Relaxed structures: P3121 Se(10-10) on F-43m CdSe(111)A

6 cells of Se(10-10) on 8 of CdSe(111)A, with [1-210] along [10-1]; the film is strained by +0.2% and −0.8% in the plane and +0.8% along its normal. The learned potential PET-MAD placed the film on the substrate, for up to three pairs of terminations. DFT then relaxed up to 6 Å on each side of the interface, with the rest of the substrate held and the rest of the film rigid, and the same atoms of each slab alone.

The interface (Cd56Se164), relaxed in r2SCAN+rVV10:
220
Lattice="8.6421 0 0 0 14.9686 0 0 0 60.48" pbc="T T F"
Se 4.333 2.441 7.364
Se 2.122 6.269 7.368
Se 6.547 6.274 7.369
Se 0.011 9.925 7.364
Se 2.226 13.759 7.369
Se 6.443 13.754 7.368
Cd 4.337 0.007 8.437
Cd 0.016 7.491 8.437
Cd 2.609 3.998 8.463
Cd 6.061 3.998 8.456
Cd 4.332 6.992 8.456
Cd 1.74 11.482 8.456
Cd 6.93 11.482 8.463
Cd 0.011 14.476 8.456
Se 0.007 0.017 11.047
Se 6.495 3.741 11.05
Se 4.328 7.502 11.047
Se 2.174 11.225 11.05
Se 4.327 0.004 11.093
Se 2.156 3.742 11.051
Se 0.006 7.488 11.093
Se 6.477 11.226 11.051
Cd 2.181 1.246 11.94
Cd 6.474 1.244 11.939
Cd 0.003 5.009 11.94
Cd 2.153 8.728 11.939
Cd 6.502 8.73 11.94
Cd 4.324 12.493 11.94
Cd 4.327 4.996 11.954
Cd 0.006 12.48 11.954
Se 2.16 1.247 14.589
Se 6.482 1.247 14.589
Se 0 4.989 14.589
Se 4.321 4.989 14.589
Se 2.16 8.732 14.589
Se 6.482 8.732 14.589
Se 0 12.474 14.589
Se 4.321 12.474 14.589
Cd 0 2.495 15.471
Cd 4.321 2.495 15.471
Cd 2.16 6.237 15.471
Cd 6.482 6.237 15.471
Cd 0 9.979 15.471
Cd 4.321 9.979 15.471
Cd 2.16 13.721 15.471
Cd 6.482 13.721 15.471
Se 0 2.495 18.117
Se 4.321 2.495 18.117
Se 2.16 6.237 18.117
Se 6.482 6.237 18.117
Se 0 9.979 18.117
Se 4.321 9.979 18.117
Se 2.16 13.721 18.117
Se 6.482 13.721 18.117
Cd 0 0 18.999
Cd 4.321 0 18.999
Cd 2.16 3.742 18.999
Cd 6.482 3.742 18.999
Cd 0 7.484 18.999
Cd 4.321 7.484 18.999
Cd 2.16 11.226 18.999
Cd 6.482 11.226 18.999
Se 0 0 21.645
Se 4.321 0 21.645
Se 2.16 3.742 21.645
Se 6.482 3.742 21.645
Se 0 7.484 21.645
Se 4.321 7.484 21.645
Se 2.16 11.226 21.645
Se 6.482 11.226 21.645
Cd 2.16 1.247 22.527
Cd 6.482 1.247 22.527
Cd 0 4.989 22.527
Cd 4.321 4.989 22.527
Cd 2.16 8.732 22.527
Cd 6.482 8.732 22.527
Cd 0 12.474 22.527
Cd 4.321 12.474 22.527
Se 2.16 1.247 25.174
Se 6.482 1.247 25.174
Se 0 4.989 25.174
Se 4.321 4.989 25.174
Se 2.16 8.732 25.174
Se 6.482 8.732 25.174
Se 0 12.474 25.174
Se 4.321 12.474 25.174
Cd 0.003 9.983 25.857
Cd 0.002 2.483 25.987
Cd 4.33 2.486 26.049
Cd 6.475 6.223 26.024
Cd 2.166 6.241 26.053
Cd 4.301 9.985 26.133
Cd 2.162 13.717 26.122
Cd 6.487 13.73 26.157
Se 0.198 10.106 28.433
Se 8.392 2.43 28.588
Se 4.196 2.449 28.684
Se 6.402 6.175 28.653
Se 2.142 6.268 28.717
Se 4.238 9.945 28.828
Se 2.346 13.743 28.787
Se 6.651 13.698 28.853
Cd 1.896 3.703 29.233
Cd 8.569 7.561 29.239
Cd 6.565 11.07 29.439
Cd 0.226 0.057 29.708
Cd 4.509 0.013 29.755
Cd 6.265 3.776 29.766
Cd 4.35 7.459 29.823
Cd 2.151 11.26 29.8
Se 7.4 9.036 31.124
Se 4.155 4.943 31.442
Se 2.317 2.901 31.887
Se 7.156 2.63 31.991
Se 0.929 12.123 32.017
Se 0.868 0.772 32.315
Se 6.08 12.214 32.304
Se 4.676 0.808 32.449
Se 2.244 7.743 32.37
Se 5.877 7.761 32.366
Se 0.47 6.139 32.67
Se 2.737 14.206 32.657
Se 4.232 10.903 33.071
Se 7.006 4.298 33.607
Se 0.105 10.599 33.621
Se 6.069 14.197 33.562
Se 1.543 4.316 33.689
Se 4.697 4.855 33.721
Se 1.84 9.192 34.234
Se 5.513 9.254 34.166
Se 3.649 2.338 36.146
Se 8.015 7.334 36.128
Se 8.085 2.288 36.232
Se 3.717 7.291 36.183
Se 3.689 12.34 36.16
Se 8.116 12.335 36.16
Se 2.254 0.638 37.023
Se 6.594 0.642 37.029
Se 2.251 5.628 37.048
Se 6.587 5.641 36.992
Se 6.644 10.667 37.043
Se 2.28 10.662 37.079
Se 3.754 3.978 37.885
Se 8.075 3.978 37.885
Se 3.754 8.968 37.885
Se 8.075 8.968 37.885
Se 3.754 13.957 37.885
Se 8.075 13.957 37.885
Se 1.592 2.32 39.939
Se 5.913 2.32 39.939
Se 1.592 7.309 39.939
Se 5.913 7.309 39.939
Se 1.592 12.299 39.939
Se 5.913 12.299 39.939
Se 0.113 0.656 40.799
Se 4.434 0.656 40.799
Se 0.113 5.646 40.799
Se 4.434 5.646 40.799
Se 0.113 10.635 40.799
Se 4.434 10.635 40.799
Se 1.593 3.978 41.647
Se 5.914 3.978 41.647
Se 1.593 8.968 41.647
Se 5.914 8.968 41.647
Se 1.593 13.957 41.647
Se 5.914 13.957 41.647
Se 3.752 2.32 43.701
Se 8.073 2.32 43.701
Se 3.752 7.309 43.701
Se 8.073 7.309 43.701
Se 3.752 12.299 43.701
Se 8.073 12.299 43.701
Se 2.273 0.656 44.561
Se 6.595 0.656 44.561
Se 2.273 5.646 44.561
Se 6.595 5.646 44.561
Se 2.273 10.635 44.561
Se 6.595 10.635 44.561
Se 3.754 3.978 45.409
Se 8.075 3.978 45.409
Se 3.754 8.968 45.409
Se 8.075 8.968 45.409
Se 3.754 13.957 45.409
Se 8.075 13.957 45.409
Se 1.592 2.32 47.463
Se 5.913 2.32 47.463
Se 1.592 7.309 47.463
Se 5.913 7.309 47.463
Se 1.592 12.299 47.463
Se 5.913 12.299 47.463
Se 0.113 0.656 48.323
Se 4.434 0.656 48.323
Se 0.113 5.646 48.323
Se 4.434 5.646 48.323
Se 0.113 10.635 48.323
Se 4.434 10.635 48.323
Se 1.557 3.969 49.168
Se 5.878 3.969 49.168
Se 1.557 8.958 49.168
Se 5.878 8.958 49.168
Se 1.557 13.948 49.168
Se 5.878 13.948 49.168
Se 3.705 2.222 51.364
Se 8.026 2.222 51.364
Se 3.705 7.211 51.364
Se 8.026 7.211 51.364
Se 3.705 12.201 51.364
Se 8.026 12.201 51.364
Se 2.267 0.573 52.282
Se 6.588 0.573 52.282
Se 2.267 5.562 52.282
Se 6.588 5.562 52.282
Se 2.267 10.552 52.282
Se 6.588 10.552 52.282
Se 3.687 3.868 53.072
Se 8.008 3.868 53.072
Se 3.687 8.858 53.072
Se 8.008 8.858 53.072
Se 3.687 13.847 53.072
Se 8.008 13.847 53.072

The strained slab of P3121 Se(10-10) alone (Se108), relaxed in r2SCAN+rVV10:
108
Lattice="8.6421 0 0 0 14.9686 0 0 0 34.56" pbc="T T F"
Se 1.511 2.397 6.916
Se 5.832 2.397 6.918
Se 1.512 7.388 6.914
Se 5.831 7.387 6.917
Se 1.511 12.375 6.916
Se 5.832 12.375 6.917
Se 0.078 0.711 7.746
Se 4.399 0.711 7.748
Se 0.077 5.703 7.745
Se 4.398 5.702 7.748
Se 0.077 10.689 7.746
Se 4.398 10.69 7.747
Se 1.535 4.028 8.628
Se 5.856 4.026 8.63
Se 1.536 9.015 8.629
Se 5.857 9.016 8.63
Se 1.536 14.004 8.628
Se 5.857 14.005 8.63
Se 3.709 2.295 10.771
Se 8.03 2.294 10.771
Se 3.709 7.284 10.771
Se 8.03 7.284 10.771
Se 3.709 12.274 10.771
Se 8.03 12.274 10.771
Se 2.242 0.626 11.632
Se 6.563 0.626 11.632
Se 2.242 5.615 11.632
Se 6.563 5.616 11.633
Se 2.242 10.605 11.632
Se 6.563 10.605 11.632
Se 3.715 3.944 12.493
Se 8.037 3.944 12.493
Se 3.715 8.933 12.493
Se 8.037 8.933 12.493
Se 3.715 13.923 12.493
Se 8.037 13.923 12.493
Se 1.554 2.285 14.547
Se 5.875 2.285 14.547
Se 1.554 7.274 14.547
Se 5.875 7.274 14.547
Se 1.554 12.264 14.547
Se 5.875 12.264 14.547
Se 0.075 0.621 15.408
Se 4.396 0.621 15.408
Se 0.075 5.611 15.408
Se 4.396 5.611 15.408
Se 0.075 10.6 15.408
Se 4.396 10.6 15.408
Se 1.555 3.944 16.255
Se 5.876 3.944 16.255
Se 1.555 8.933 16.255
Se 5.876 8.933 16.255
Se 1.555 13.923 16.255
Se 5.876 13.923 16.255
Se 3.714 2.285 18.309
Se 8.035 2.285 18.309
Se 3.714 7.274 18.309
Se 8.035 7.274 18.309
Se 3.714 12.264 18.309
Se 8.035 12.264 18.309
Se 2.235 0.621 19.17
Se 6.556 0.621 19.17
Se 2.235 5.611 19.17
Se 6.556 5.611 19.17
Se 2.235 10.6 19.17
Se 6.556 10.6 19.17
Se 3.715 3.944 20.018
Se 8.037 3.944 20.018
Se 3.715 8.933 20.018
Se 8.037 8.933 20.018
Se 3.715 13.923 20.018
Se 8.037 13.923 20.018
Se 1.554 2.285 22.072
Se 5.875 2.285 22.072
Se 1.554 7.274 22.072
Se 5.875 7.274 22.072
Se 1.554 12.264 22.072
Se 5.875 12.264 22.072
Se 0.075 0.621 22.932
Se 4.396 0.621 22.932
Se 0.075 5.611 22.932
Se 4.396 5.611 22.932
Se 0.075 10.6 22.932
Se 4.396 10.6 22.932
Se 1.519 3.934 23.777
Se 5.84 3.934 23.777
Se 1.519 8.923 23.777
Se 5.84 8.923 23.777
Se 1.519 13.913 23.777
Se 5.84 13.913 23.777
Se 3.667 2.187 25.972
Se 7.988 2.187 25.972
Se 3.667 7.177 25.972
Se 7.988 7.177 25.972
Se 3.667 12.166 25.972
Se 7.988 12.166 25.972
Se 2.228 0.538 26.89
Se 6.55 0.538 26.89
Se 2.228 5.527 26.89
Se 6.55 5.527 26.89
Se 2.228 10.517 26.89
Se 6.55 10.517 26.89
Se 3.649 3.833 27.68
Se 7.97 3.833 27.68
Se 3.649 8.823 27.68
Se 7.97 8.823 27.68
Se 3.649 13.813 27.68
Se 7.97 13.813 27.68
